Relaxed point defects in Y3CaInZnSe8 (Pmn21)

Each is one defect in a periodic cell, named by the atoms that it adds and removes. Nearby atoms may have rearranged, and its site needn't be the most stable one. Unless it was free, the lattice is the bulk crystal's, which may come from another functional.

Ca in place of one Se atom (Ca5In4Se31Y12Zn4, charge -4), relaxed in r2SCAN+rVV10:
56
Lattice="-8.2477 0 6.6945 -8.2477 0 -6.6945 0 -14.2464 0" pbc="T T T"
Zn -8.237 -9.001 -6.098
Ca -9.086 -13.901 -5.541
Se -8.187 -11.266 -5.281
Se -8.411 -5.16 -5.202
Se -10.272 -8.155 -4.955
Se -6.206 -8.283 -4.852
Se -10.286 -1.922 -4.458
In -7.382 -2.532 -3.977
Se -6.668 -14.017 -3.625
Y -10.274 -10.589 -3.513
Y -6.245 -10.817 -3.319
Y -8.243 -7.01 -3.193
Ca -3.827 -0.179 -2.959
Zn -4.156 -4.921 -2.653
Zn -12.37 -4.893 -2.644
Se -9.942 -13.145 -2.505
Se -14.327 -13.077 -1.733
Se -12.306 -9.664 -1.702
Se -8.27 -9.511 -1.737
Se -4.213 -9.45 -1.674
Se -14.284 -6.202 -1.703
Se -2.181 -6 -1.628
Se -4.15 -2.694 -1.595
Se -10.418 -5.959 -1.546
Se -6.164 -5.917 -1.545
Se -12.606 -2.667 -1.5
Se -8.307 -2.552 -1.404
Se -2.148 -12.88 -1.27
Ca -7.825 -14.025 -0.753
In -4.776 -12.051 -0.692
In -11.7 -12.214 -0.49
Y -12.324 -7.457 0.049
Y -4.181 -7.264 0.043
Y -14.576 -4.06 0.057
Y -2.05 -3.601 0.107
Y -10.387 -3.541 0.187
Y -6.273 -3.518 0.243
Ca -13.622 -0.515 0.459
Zn -8.26 -9.501 0.714
Se -6.131 -0.962 1.29
Se -10.888 -1.1 1.351
Se -12.416 -5.027 1.605
Se -4.186 -4.899 1.63
Se -8.308 -11.749 1.734
Se -6.308 -8.334 1.705
Se -10.226 -8.365 1.753
Se -4.151 -11.857 1.875
Se -8.337 -4.463 1.926
Se -12.287 -11.913 2.284
Y -8.292 -6.886 3.248
Ca -4.146 -0.28 3.248
In -8.241 -0.402 3.344
Y -6.193 -10.73 3.423
Y -10.303 -10.671 3.638
Se -8.185 -9.248 4.889
Se -8.04 -1.97 6.051

Ca in place of one Se atom (Ca5In4Se31Y12Zn4, charge +3, atomic moments summing to 0.5 μB), loosely relaxed in r2SCAN+rVV10:
56
Lattice="-8.2477 0 6.6945 -8.2477 0 -6.6945 0 -14.2464 0" pbc="T T T"
Zn -8.302 -9.374 -6.024
Se -10.165 -1.256 -5.055
Se -8.301 -11.639 -4.994
Se -6.317 -8.316 -4.968
Se -8.293 -4.747 -5.002
Se -10.231 -8.25 -4.944
In -8.054 -2.314 -3.946
Y -10.304 -10.613 -3.379
Y -6.31 -10.662 -3.319
Y -8.248 -7.006 -3.23
Ca -3.948 -0.258 -2.906
Zn -12.33 -4.971 -2.693
Zn -4.16 -5.007 -2.653
Se -12.453 -9.323 -1.858
Se -6.173 -13.047 -1.746
Se -4.221 -9.485 -1.733
Se -8.318 -9.434 -1.747
Se -14.305 -6.119 -1.706
Se -4.198 -2.734 -1.657
Se -14.287 -13.059 -1.564
Se -10.493 -12.982 -1.623
Se -2.117 -12.825 -1.641
Se -6.129 -6.051 -1.569
Se -10.431 -6.023 -1.575
Se -2.187 -6.021 -1.573
Se -12.485 -2.625 -1.583
Se -8.346 -2.352 -1.4
In -12.406 -11.469 -0.565
In -4.243 -11.804 -0.538
Y -14.521 -3.959 -0.101
Ca -8.248 -14.015 0.043
Ca -0.146 -13.894 0.009
Y -10.374 -3.727 0.043
Y -6.231 -3.667 0.007
Y -2.164 -3.642 0.048
Ca -12.288 -0.292 0.045
Y -4.166 -7.309 0.134
Y -12.392 -7.305 0.168
Zn -8.25 -9.426 0.667
Se -4.185 -4.858 1.615
Se -12.48 -4.846 1.607
Se -6.271 -1.26 1.597
Se -8.354 -11.671 1.702
Se -10.236 -8.276 1.697
Se -8.299 -4.731 1.733
Se -6.338 -8.315 1.757
Se -10.321 -1.33 1.76
Se -12.458 -12.097 1.921
Se -4.201 -11.911 1.978
In -8.159 -2.392 2.883
Ca -4.114 -0.287 3.2
Y -10.349 -10.589 3.336
Y -6.354 -10.679 3.351
Y -8.326 -7.024 3.435
Se -8.322 -9.418 4.942
Se -8.227 -2.285 5.412

Ca in place of one Se atom (Ca5In4Se31Y12Zn4, charge -3, atomic moments summing to 0.6 μB), relaxed in r2SCAN+rVV10:
56
Lattice="-8.2477 0 6.6945 -8.2477 0 -6.6945 0 -14.2464 0" pbc="T T T"
Zn -8.259 -9.044 -6.1
Ca -9.004 -13.942 -5.808
Se -8.234 -11.311 -5.254
Se -8.413 -5.112 -5.13
Se -6.218 -8.326 -4.877
Se -10.259 -8.156 -4.934
Se -10.239 -1.798 -4.479
In -7.407 -2.515 -3.98
Se -6.717 -13.932 -3.596
Y -10.258 -10.585 -3.483
Y -6.219 -10.87 -3.352
Y -8.21 -7.024 -3.176
Ca -3.887 -0.176 -2.975
Zn -12.358 -4.929 -2.632
Zn -4.128 -4.892 -2.627
Se -10.108 -13.057 -2.13
Se -8.224 -9.539 -1.753
Se -12.325 -9.602 -1.716
Se -4.193 -9.474 -1.716
Se -14.275 -6.234 -1.691
Se -14.316 -13.062 -1.624
Se -2.151 -5.982 -1.611
Se -4.145 -2.672 -1.572
Se -10.403 -5.973 -1.528
Se -6.134 -5.925 -1.54
Se -12.605 -2.693 -1.498
Se -2.152 -12.864 -1.38
Se -8.297 -2.538 -1.404
Ca -7.784 -14.018 -0.707
In -4.751 -12.043 -0.662
In -11.979 -12.018 -0.565
Y -4.147 -7.279 0.029
Y -12.314 -7.413 0.105
Y -14.59 -4.098 0.051
Y -2.066 -3.591 0.141
Y -10.377 -3.554 0.183
Y -6.271 -3.535 0.249
Ca -13.653 -0.647 0.5
Zn -8.226 -9.508 0.69
Se -6.116 -0.982 1.319
Se -10.899 -1.107 1.364
Se -12.424 -5.005 1.628
Se -4.174 -4.907 1.643
Se -8.268 -11.762 1.717
Se -10.189 -8.357 1.728
Se -6.285 -8.341 1.704
Se -4.114 -11.891 1.909
Se -8.337 -4.446 1.945
Se -12.239 -11.909 2.094
In -8.306 -0.496 3.25
Y -8.275 -6.877 3.255
Ca -4.147 -0.3 3.295
Y -6.207 -10.718 3.379
Y -10.283 -10.648 3.567
Se -8.186 -9.271 4.879
Se -8.035 -2.022 5.978

Ca in place of one In atom (Ca5In3Se32Y12Zn4, charge -1), loosely relaxed in r2SCAN+rVV10:
56
Lattice="-8.2477 0 6.6945 -8.2477 0 -6.6945 0 -14.2464 0" pbc="T T T"
Zn -8.247 -9.368 -6.013
Se -8.243 -4.738 -5.119
Se -8.25 -11.63 -5.019
Se -10.213 -8.26 -4.97
Se -6.278 -8.267 -4.972
Ca -8.241 -2.203 -3.845
Y -10.25 -10.62 -3.336
Y -6.248 -10.623 -3.336
Y -8.243 -6.892 -3.335
Ca -12.297 -0.261 -3.344
Ca -4.198 -0.259 -3.342
Zn -12.327 -4.893 -2.674
Zn -4.161 -4.887 -2.674
Se -8.247 -9.332 -1.789
Se -10.305 -12.992 -1.727
Se -6.192 -12.992 -1.724
Se -12.369 -9.557 -1.682
Se -4.127 -9.557 -1.682
Se -12.325 -2.647 -1.687
Se -4.168 -2.643 -1.683
Se -14.297 -5.999 -1.625
Se -10.387 -6.015 -1.596
Se -6.102 -6.012 -1.596
Se -2.194 -5.997 -1.628
Se -8.248 -2.371 -1.163
In -12.389 -11.975 -0.588
In -4.108 -11.974 -0.588
Y -14.375 -3.575 0.006
Y -2.115 -3.579 0.007
Ca -8.25 -14.032 0.115
Y -12.363 -7.291 0.071
Y -4.128 -7.291 0.07
Y -10.359 -3.629 0.067
Y -6.133 -3.625 0.068
Zn -8.247 -9.347 0.64
Se -14.343 -1.169 1.418
Se -2.145 -1.174 1.425
Se -12.4 -4.909 1.594
Se -4.093 -4.91 1.594
Se -8.25 -11.595 1.666
Se -10.193 -8.243 1.733
Se -6.299 -8.247 1.73
Se -8.245 -4.746 1.712
Se -10.315 -1.247 1.66
Se -6.183 -1.243 1.659
Se -12.381 -11.884 1.937
Se -4.115 -11.884 1.937
In -8.247 -2.316 2.756
Y -10.264 -10.619 3.345
Y -6.232 -10.62 3.343
Y -8.244 -6.955 3.474
Se -10.34 -13.006 4.893
Se -6.156 -13.007 4.894
Se -8.247 -9.388 4.945
Se -8.246 -2.357 5.263
Ca -8.248 -14.019 6.685

Y in place of one Se atom (Ca4In4Se31Y13Zn4, charge +1), relaxed in r2SCAN+rVV10:
56
Lattice="-8.2477 0 6.6945 -8.2477 0 -6.6945 0 -14.2464 0" pbc="T T T"
Zn -8.285 -9.268 -6.096
Se -8.252 -11.532 -5.054
Se -6.287 -8.231 -5.028
Se -10.192 -8.2 -4.945
Se -8.167 -4.571 -4.794
Se -10.011 -1.23 -4.843
In -7.401 -1.878 -4.048
Y -10.281 -10.612 -3.395
Y -6.274 -10.571 -3.357
Y -8.158 -6.897 -3.242
Ca -4.219 -0.331 -3.088
Zn -12.287 -5.11 -2.795
Zn -4.042 -4.861 -2.591
Se -10.493 -13.075 -1.832
Se -6.312 -12.962 -1.77
Se -2.279 -12.962 -1.779
Se -12.427 -9.482 -1.802
Se -8.294 -9.376 -1.786
Se -14.208 -6.316 -1.802
Se -4.155 -9.471 -1.748
Se -12.451 -2.793 -1.715
Se -14.393 -13.036 -1.619
Se -10.378 -6.057 -1.605
Se -6.026 -5.943 -1.568
Se -2.005 -5.881 -1.558
Se -4.063 -2.638 -1.509
Se -8.236 -2.385 -1.491
In -4.321 -11.829 -0.597
In -12.294 -11.736 -0.606
Y -10.276 -3.656 -0.054
Ca -8.413 -14.13 0.007
Y -14.428 -4.324 0.015
Y -13.305 -0.813 -0.012
Ca -0.397 -13.791 0.059
Y -12.257 -7.388 0.112
Y -4.046 -7.184 0.052
Y -1.885 -3.44 0.14
Y -6.236 -3.493 0.166
Zn -8.179 -9.444 0.622
Se -10.903 -1.205 1.286
Se -12.278 -4.951 1.628
Se -4.018 -4.772 1.554
Se -8.309 -11.691 1.651
Se -10.179 -8.343 1.681
Se -6.258 -8.303 1.669
Se -8.303 -4.645 1.733
Se -6.553 -1.222 1.77
Se -12.515 -12.06 1.9
Se -4.171 -11.919 1.919
Ca -4.176 -0.374 3.06
Y -10.33 -10.661 3.3
Y -6.312 -10.623 3.275
Y -8.283 -6.944 3.303
In -8.761 -2.188 3.273
Se -8.314 -9.41 4.866
Se -7.551 -2.094 5.988

Y in place of one Se atom (Ca4In4Se31Y13Zn4, charge +3), loosely relaxed in r2SCAN+rVV10:
56
Lattice="-8.2477 0 6.6945 -8.2477 0 -6.6945 0 -14.2464 0" pbc="T T T"
Zn -8.301 -9.376 -6.024
Se -8.296 -11.645 -4.992
Se -10.241 -8.252 -4.958
Se -6.309 -8.328 -4.986
Se -8.249 -4.651 -4.891
Se -10.048 -1.284 -4.926
In -7.524 -2.001 -4.063
Y -10.299 -10.585 -3.405
Y -6.324 -10.636 -3.302
Y -8.239 -6.952 -3.287
Ca -4.157 -0.356 -2.931
Zn -12.386 -5.107 -2.724
Zn -4.124 -4.996 -2.629
Se -12.459 -9.294 -1.883
Se -8.337 -9.404 -1.761
Se -6.223 -13.002 -1.719
Se -2.183 -12.962 -1.719
Se -4.186 -9.516 -1.738
Se -10.55 -13.014 -1.569
Se -14.366 -6.067 -1.641
Se -6.116 -6.071 -1.596
Se -10.453 -6.029 -1.599
Se -4.14 -2.755 -1.576
Se -14.283 -13.096 -1.543
Se -2.159 -6.001 -1.523
Se -12.517 -2.554 -1.539
Se -8.331 -2.373 -1.51
In -12.48 -11.398 -0.559
In -4.218 -11.84 -0.549
Ca -8.242 -14.097 0.023
Ca -0.205 -13.939 0.034
Y -14.537 -3.894 0.022
Y -10.34 -3.7 -0.038
Y -6.272 -3.663 -0.048
Y -12.295 -0.265 0.014
Y -4.165 -7.299 0.101
Y -12.395 -7.259 0.179
Y -2.125 -3.612 0.219
Zn -8.267 -9.432 0.659
Se -4.249 -4.872 1.618
Se -12.411 -4.831 1.623
Se -6.313 -1.293 1.627
Se -8.34 -11.701 1.666
Se -10.263 -8.321 1.71
Se -6.359 -8.3 1.742
Se -8.34 -4.753 1.703
Se -10.395 -1.318 1.733
Se -12.485 -12.141 1.897
Se -4.182 -11.933 1.978
In -8.189 -2.454 2.901
Ca -4.077 -0.347 3.119
Y -10.326 -10.657 3.338
Y -6.348 -10.656 3.286
Y -8.363 -7.027 3.457
Se -8.31 -9.465 4.938
Se -8.267 -2.305 5.411

Y in place of one Se atom (Ca4In4Se31Y13Zn4, charge +5), loosely relaxed in r2SCAN+rVV10:
56
Lattice="-8.2477 0 6.6945 -8.2477 0 -6.6945 0 -14.2464 0" pbc="T T T"
Zn -8.258 -9.37 -6.034
Se -8.257 -11.63 -4.996
Se -6.278 -8.306 -4.988
Se -10.194 -8.228 -4.968
Se -8.281 -4.757 -5.031
In -9.05 -2.809 -3.59
Y -10.271 -10.565 -3.44
Y -6.283 -10.639 -3.319
Y -8.213 -7.049 -3.243
Zn -12.328 -5.189 -2.773
Ca -3.951 -0.274 -2.83
Zn -4.187 -5.042 -2.665
Se -12.405 -9.252 -1.904
Se -6.145 -13.02 -1.766
Se -8.306 -9.452 -1.751
Se -4.181 -9.492 -1.754
Se -14.308 -6.117 -1.706
Se -4.252 -2.772 -1.682
Se -10.473 -12.964 -1.632
Se -2.097 -12.846 -1.626
Se -6.128 -6.103 -1.569
Se -2.2 -6.07 -1.628
Se -10.371 -5.921 -1.589
Se -14.22 -13.058 -1.476
Se -12.442 -2.517 -1.517
Se -8.322 -2.298 -1.294
In -4.215 -11.79 -0.536
In -12.393 -11.325 -0.541
Y -14.497 -3.938 -0.152
Y -2.163 -3.697 -0.115
Ca -8.184 -13.904 0.032
Ca -0.144 -13.871 0.042
Y -6.219 -3.778 0.021
Y -12.119 -0.179 -0.014
Y -4.141 -7.352 0.118
Y -12.358 -7.279 0.176
Y -10.384 -3.713 0.159
Zn -8.225 -9.41 0.66
Se -6.293 -1.292 1.505
Se -4.118 -4.859 1.583
Se -12.527 -4.826 1.608
Se -2.048 -1.279 1.57
Se -8.309 -11.652 1.718
Se -10.229 -8.308 1.68
Se -6.317 -8.287 1.748
Se -8.309 -4.712 1.79
Se -10.339 -1.266 1.794
Se -12.421 -12.137 1.9
Se -4.175 -11.898 1.983
In -8.12 -2.365 2.895
Ca -4.232 -0.269 3.143
Y -6.313 -10.625 3.326
Y -10.3 -10.603 3.362
Y -8.33 -7.057 3.413
Se -8.278 -9.428 4.945
Se -8.209 -2.24 5.422

Y in place of one Se atom (Ca4In4Se31Y13Zn4, charge -1), loosely relaxed in r2SCAN+rVV10:
56
Lattice="-8.2477 0 6.6945 -8.2477 0 -6.6945 0 -14.2464 0" pbc="T T T"
Zn -8.286 -9.227 -6.098
Se -8.307 -11.466 -5.1
Se -6.3 -8.182 -5.008
Se -10.201 -8.142 -4.925
Se -10.059 -1.281 -4.899
Se -8.167 -4.598 -4.788
In -7.45 -1.875 -4.1
Y -6.299 -10.58 -3.375
Y -10.331 -10.56 -3.343
Y -8.166 -6.907 -3.218
Ca -4.163 -0.191 -3.069
Zn -12.306 -5.081 -2.76
Zn -4.013 -4.872 -2.625
Se -10.115 -13.058 -2.177
Se -14.202 -6.333 -1.784
Se -6.335 -12.94 -1.742
Se -2.262 -12.88 -1.672
Se -4.213 -9.407 -1.716
Se -8.293 -9.346 -1.748
Se -12.462 -2.782 -1.707
Se -10.39 -6.044 -1.588
Se -6.016 -5.928 -1.576
Se -2.027 -5.927 -1.55
Se -3.995 -2.632 -1.598
Se -12.453 -9.858 -1.527
Se -8.258 -2.412 -1.519
In -12.131 -12.409 -0.582
In -4.356 -11.778 -0.579
Ca -8.422 -14.1 -0.047
Y -14.412 -4.3 0.032
Y -10.293 -3.63 -0.009
Y -13.415 -0.844 0.041
Ca -0.356 -13.803 0.061
Y -12.273 -7.511 0.051
Y -4.089 -7.2 0.102
Y -6.208 -3.476 0.095
Y -1.911 -3.506 0.151
Zn -8.189 -9.464 0.671
Se -10.941 -1.144 1.238
Se -6.317 -1.124 1.519
Se -12.26 -5.031 1.605
Se -4.065 -4.774 1.576
Se -8.363 -11.693 1.686
Se -10.17 -8.28 1.693
Se -6.252 -8.348 1.737
Se -8.266 -4.497 1.801
Se -4.213 -11.839 1.937
Se -12.504 -11.937 2.081
Ca -4.118 -0.278 3.103
In -8.549 -1.807 3.16
Y -10.399 -10.614 3.327
Y -8.263 -6.904 3.274
Y -6.351 -10.74 3.434
Se -6.373 -13.243 4.838
Se -8.353 -9.329 4.872
Se -7.699 -2.192 5.939

Y in place of one Se atom (Ca4In4Se31Y13Zn4, charge -3), relaxed in r2SCAN+rVV10:
56
Lattice="-8.2477 0 6.6945 -8.2477 0 -6.6945 0 -14.2464 0" pbc="T T T"
Zn -8.268 -9.213 -6.056
Se -8.25 -11.438 -5.069
Se -6.287 -8.152 -4.969
Se -10.227 -8.191 -4.898
Se -10.079 -1.403 -4.85
Se -8.375 -4.72 -4.836
In -7.264 -1.846 -4.284
Y -10.305 -10.597 -3.285
Y -6.239 -10.538 -3.339
Y -8.205 -6.903 -3.215
Ca -4.2 -0.144 -3.186
Zn -12.33 -5.083 -2.757
Zn -4.033 -4.878 -2.677
Se -10.04 -13.056 -2.119
Se -6.335 -12.937 -1.775
Se -14.203 -6.336 -1.754
Se -2.24 -12.94 -1.657
Se -8.269 -9.348 -1.722
Se -12.505 -2.827 -1.743
Se -4.052 -2.639 -1.683
Se -4.167 -9.429 -1.628
Se -10.401 -6.035 -1.57
Se -2.073 -5.97 -1.564
Se -6.025 -5.949 -1.582
Se -8.254 -2.452 -1.618
Se -12.451 -9.884 -1.51
In -4.347 -11.859 -0.559
In -12.168 -12.532 -0.505
Ca -8.382 -14.188 -0.064
Y -12.263 -7.518 0.039
Y -10.311 -3.572 0.013
Y -13.62 -0.981 -0.038
Y -4.103 -7.208 0.126
Y -14.544 -4.322 0.149
Y -6.254 -3.491 0.055
Y -1.992 -3.517 0.097
Ca -0.395 -13.854 0.22
Zn -8.178 -9.479 0.695
Se -11.024 -1.132 1.202
Se -6.071 -1.081 1.368
Se -12.257 -5.079 1.576
Se -4.133 -4.793 1.559
Se -8.331 -11.715 1.699
Se -10.137 -8.287 1.719
Se -6.245 -8.367 1.761
Se -8.286 -4.466 1.8
Se -4.177 -11.85 1.971
Se -12.405 -11.746 2.115
In -8.286 -0.954 3.209
Ca -4.034 -0.28 3.175
Y -8.244 -6.837 3.266
Y -10.323 -10.593 3.416
Y -6.32 -10.767 3.462
Se -6.51 -13.342 4.74
Se -8.278 -9.296 4.91
Se -7.877 -2.287 5.768

Y in place of one Se atom (Ca4In4Se31Y13Zn4, charge +2, atomic moments summing to 0.7 μB), loosely relaxed in r2SCAN+rVV10:
56
Lattice="-8.2477 0 6.6945 -8.2477 0 -6.6945 0 -14.2464 0" pbc="T T T"
Zn -8.305 -9.366 -6.035
Se -8.306 -11.633 -4.996
Se -6.306 -8.332 -4.985
Se -10.233 -8.25 -4.943
Se -8.206 -4.657 -4.817
Se -10.04 -1.264 -4.846
In -7.492 -1.982 -4.069
Y -10.312 -10.591 -3.402
Y -6.322 -10.64 -3.303
Y -8.221 -6.955 -3.255
Ca -4.198 -0.396 -2.986
Zn -12.431 -5.108 -2.724
Zn -4.047 -4.974 -2.615
Se -12.472 -9.302 -1.891
Se -8.34 -9.423 -1.752
Se -6.265 -13.022 -1.744
Se -2.22 -13.001 -1.744
Se -4.195 -9.537 -1.716
Se -14.359 -13.054 -1.571
Se -10.6 -13.019 -1.589
Se -14.385 -6.086 -1.622
Se -6.06 -6.055 -1.613
Se -10.473 -6.04 -1.621
Se -4.052 -2.752 -1.558
Se -12.51 -2.588 -1.585
Se -2.1 -5.999 -1.491
Se -8.296 -2.384 -1.509
In -4.254 -11.888 -0.567
In -12.51 -11.41 -0.565
Y -10.308 -3.694 -0.057
Y -12.4 -0.288 -0.051
Ca -8.297 -14.132 0.024
Y -6.239 -3.633 -0.027
Ca -0.257 -13.936 0.051
Y -4.139 -7.272 0.096
Y -14.482 -3.92 0.086
Y -12.391 -7.26 0.159
Y -2.028 -3.578 0.259
Zn -8.287 -9.44 0.669
Se -12.336 -4.869 1.635
Se -4.198 -4.864 1.616
Se -10.521 -1.323 1.622
Se -6.293 -1.274 1.551
Se -8.357 -11.713 1.671
Se -10.281 -8.342 1.713
Se -6.356 -8.307 1.721
Se -8.301 -4.733 1.666
Se -12.506 -12.134 1.889
Se -4.194 -11.921 1.962
In -8.237 -2.362 2.982
Ca -4.133 -0.349 3.086
Y -10.341 -10.666 3.349
Y -6.366 -10.649 3.279
Y -8.358 -6.978 3.398
Se -8.325 -9.441 4.922
Se -8.111 -2.293 5.612

Y in place of one Se atom (Ca4In4Se31Y13Zn4, charge +4, atomic moments summing to 0.5 μB), loosely relaxed in r2SCAN+rVV10:
56
Lattice="-8.2477 0 6.6945 -8.2477 0 -6.6945 0 -14.2464 0" pbc="T T T"
Zn -8.294 -9.374 -6.024
Se -10.138 -1.257 -5.056
Se -8.298 -11.639 -4.993
Se -6.308 -8.326 -4.971
Se -10.223 -8.225 -4.961
Se -8.292 -4.748 -4.988
In -8.048 -2.32 -3.93
Y -10.303 -10.561 -3.43
Y -6.319 -10.652 -3.308
Y -8.236 -7.005 -3.233
Ca -4.015 -0.299 -2.883
Zn -12.364 -5.097 -2.728
Zn -4.153 -5.02 -2.647
Se -12.45 -9.278 -1.89
Se -8.335 -9.439 -1.75
Se -6.18 -13.031 -1.75
Se -2.131 -12.877 -1.67
Se -4.206 -9.503 -1.74
Se -14.343 -6.091 -1.672
Se -10.481 -12.984 -1.601
Se -6.129 -6.068 -1.574
Se -10.443 -6.014 -1.582
Se -2.183 -6.028 -1.563
Se -4.204 -2.759 -1.636
Se -14.228 -13.096 -1.525
Se -12.492 -2.546 -1.526
Se -8.356 -2.342 -1.389
In -12.425 -11.375 -0.562
In -4.223 -11.818 -0.544
Y -14.535 -3.924 -0.06
Ca -0.149 -13.889 0.007
Y -10.376 -3.739 0.043
Y -6.251 -3.694 0.001
Y -12.175 -0.227 -0.014
Ca -8.189 -14.013 0.051
Y -4.169 -7.318 0.116
Y -2.163 -3.653 0.061
Y -12.4 -7.282 0.186
Zn -8.267 -9.417 0.665
Se -4.201 -4.863 1.611
Se -12.479 -4.833 1.618
Se -6.286 -1.288 1.606
Se -8.347 -11.673 1.694
Se -10.257 -8.299 1.704
Se -6.349 -8.3 1.749
Se -8.328 -4.745 1.737
Se -10.354 -1.31 1.754
Se -12.462 -12.145 1.89
Se -4.19 -11.92 1.979
In -8.148 -2.432 2.901
Ca -4.108 -0.314 3.136
Y -6.344 -10.65 3.305
Y -10.331 -10.612 3.35
Y -8.349 -7.04 3.446
Se -8.302 -9.448 4.945
Se -8.248 -2.276 5.414

Y in place of one Se atom (Ca4In4Se31Y13Zn4, charge -2, atomic moments summing to 0.5 μB), relaxed in r2SCAN+rVV10:
56
Lattice="-8.2477 0 6.6945 -8.2477 0 -6.6945 0 -14.2464 0" pbc="T T T"
Zn -8.255 -9.227 -6.067
Se -8.247 -11.463 -5.078
Se -6.284 -8.162 -4.976
Se -10.202 -8.175 -4.911
Se -10.112 -1.38 -4.892
Se -8.261 -4.654 -4.849
In -7.44 -1.937 -4.186
Y -10.297 -10.591 -3.307
Y -6.252 -10.546 -3.339
Y -8.191 -6.897 -3.216
Ca -4.166 -0.166 -3.118
Zn -12.311 -5.084 -2.758
Zn -4.051 -4.891 -2.664
Se -10.039 -13.072 -2.162
Se -14.197 -6.349 -1.787
Se -6.323 -12.923 -1.732
Se -2.231 -12.916 -1.651
Se -8.279 -9.336 -1.739
Se -12.476 -2.811 -1.737
Se -4.061 -2.65 -1.657
Se -4.178 -9.426 -1.645
Se -10.391 -6.039 -1.575
Se -6.036 -5.958 -1.569
Se -2.076 -5.971 -1.573
Se -8.276 -2.453 -1.559
Se -12.439 -9.917 -1.507
In -4.326 -11.826 -0.552
In -12.109 -12.528 -0.497
Ca -8.398 -14.16 -0.064
Y -12.271 -7.538 0.021
Y -14.471 -4.286 0.029
Y -13.582 -0.948 -0.028
Y -4.097 -7.212 0.125
Y -10.318 -3.613 0.052
Y -6.25 -3.51 0.09
Y -1.982 -3.533 0.078
Ca -0.392 -13.856 0.181
Zn -8.19 -9.486 0.675
Se -11.039 -1.165 1.237
Se -6.119 -1.084 1.381
Se -12.295 -5.081 1.581
Se -4.099 -4.795 1.565
Se -8.344 -11.716 1.708
Se -6.26 -8.362 1.736
Se -10.155 -8.29 1.699
Se -8.287 -4.464 1.826
Se -4.181 -11.839 1.966
Se -12.434 -11.83 2.149
In -8.296 -0.86 3.227
Ca -4.065 -0.27 3.15
Y -8.259 -6.854 3.252
Y -6.328 -10.733 3.441
Y -10.348 -10.587 3.389
Se -6.455 -13.315 4.773
Se -8.3 -9.307 4.897
Se -7.86 -2.26 5.759

Zn in place of one Se atom (Ca4In4Se31Y12Zn5, charge +2), relaxed in r2SCAN+rVV10:
56
Lattice="-8.2477 0 6.6945 -8.2477 0 -6.6945 0 -14.2464 0" pbc="T T T"
Zn -8.283 -9.304 -6.052
Se -8.271 -4.726 -5.071
Se -8.255 -11.559 -5.039
Se -10.243 -8.218 -4.965
Se -6.315 -8.195 -4.997
Se -9.852 -1.221 -4.934
In -7.573 -2.306 -4.04
Y -10.291 -10.611 -3.37
Y -6.276 -10.55 -3.362
Y -8.266 -6.942 -3.286
Ca -4.007 -14.17 -3.071
Zn -12.366 -4.822 -2.73
Zn -4.119 -5.048 -2.622
Se -10.357 -13.016 -1.804
Se -8.297 -9.339 -1.787
Se -14.272 -6.149 -1.782
Se -4.191 -2.59 -1.772
Se -6.197 -12.91 -1.722
Se -12.428 -9.583 -1.719
Se -4.185 -9.382 -1.736
Se -10.478 -6.015 -1.667
Se -2.089 -12.751 -1.65
Se -6.131 -5.948 -1.584
Se -2.128 -5.903 -1.557
Se -12.533 -2.617 -1.612
Se -8.289 -2.319 -1.513
In -12.372 -11.979 -0.606
In -4.213 -11.706 -0.544
Y -14.538 -3.957 -0.221
Y -10.378 -3.654 -0.167
Ca -8.311 -13.964 -0.025
Ca -0.054 -13.838 -0.044
Y -12.387 -7.418 0.021
Y -6.262 -3.541 0.018
Y -4.15 -7.218 0.134
Y -2.09 -3.489 0.098
Zn -8.242 -9.37 0.628
Se -12.435 -4.891 1.568
Se -8.358 -4.681 1.629
Se -4.176 -4.721 1.556
Se -6.412 -1.186 1.649
Se -8.345 -11.608 1.658
Se -6.311 -8.276 1.719
Se -10.217 -8.181 1.662
Se -10.674 -1.401 1.659
Se -12.42 -11.856 1.924
Se -4.166 -11.937 1.95
Zn -13.02 -2.632 2.445
In -8.434 -2.329 2.786
Y -10.319 -10.499 3.306
Ca -4.052 -0.325 3.288
Y -6.312 -10.679 3.35
Y -8.298 -6.962 3.369
Se -6.121 -13.099 4.919
Se -8.287 -9.329 4.908
Se -8.239 -2.259 5.323

Zn in place of one Se atom (Ca4In4Se31Y12Zn5, charge +4), loosely relaxed in r2SCAN+rVV10:
56
Lattice="-8.2477 0 6.6945 -8.2477 0 -6.6945 0 -14.2464 0" pbc="T T T"
Ca -8.379 -13.956 -6.536
Zn -8.313 -9.388 -6.013
Se -8.201 -4.794 -5.164
Se -8.29 -11.623 -4.957
Se -6.274 -8.344 -4.988
Se -10.25 -1.452 -4.99
Se -10.235 -8.23 -4.947
Y -10.295 -10.558 -3.366
In -9.359 -3.273 -3.407
Y -6.282 -10.666 -3.266
Y -8.163 -7.032 -3.339
Ca -3.967 -0.161 -3.035
Zn -12.384 -5.327 -2.93
Zn -4.17 -4.961 -2.699
Se -10.242 -5.58 -1.884
Se -4.18 -2.678 -1.753
Se -10.422 -13.021 -1.668
Se -6.129 -13.025 -1.712
Se -4.193 -9.488 -1.686
Se -12.393 -9.377 -1.73
Se -8.31 -9.374 -1.74
Se -14.261 -6.107 -1.685
Se -2.206 -6.051 -1.664
Se -2.053 -12.861 -1.596
Se -6.132 -6.028 -1.621
Se -12.398 -2.486 -1.594
Se -8.274 -2.195 -1.404
Se -14.113 -13.25 -1.314
In -4.176 -11.823 -0.511
Zn -11.918 -0.365 -0.494
In -12.292 -11.577 -0.434
Y -14.43 -3.84 -0.185
Y -2.119 -3.657 -0.156
Y -6.223 -3.642 -0.091
Ca -8.237 -13.854 0.047
Y -4.166 -7.304 0.087
Y -10.354 -3.523 0.127
Y -12.414 -7.324 0.244
Zn -8.183 -9.4 0.677
Se -12.448 -4.808 1.548
Se -4.157 -4.806 1.486
Se -6.29 -1.214 1.485
Se -10.431 -1.077 1.576
Se -10.185 -8.243 1.665
Se -8.3 -4.633 1.73
Se -8.281 -11.61 1.782
Se -6.277 -8.293 1.797
Se -12.378 -11.937 2.05
Se -4.186 -11.867 2.013
In -8.21 -2.237 2.784
Ca -4.196 -0.251 3.137
Y -6.286 -10.635 3.438
Y -10.297 -10.545 3.411
Y -8.308 -6.983 3.384
Se -8.26 -9.338 4.974
Se -8.204 -2.227 5.327
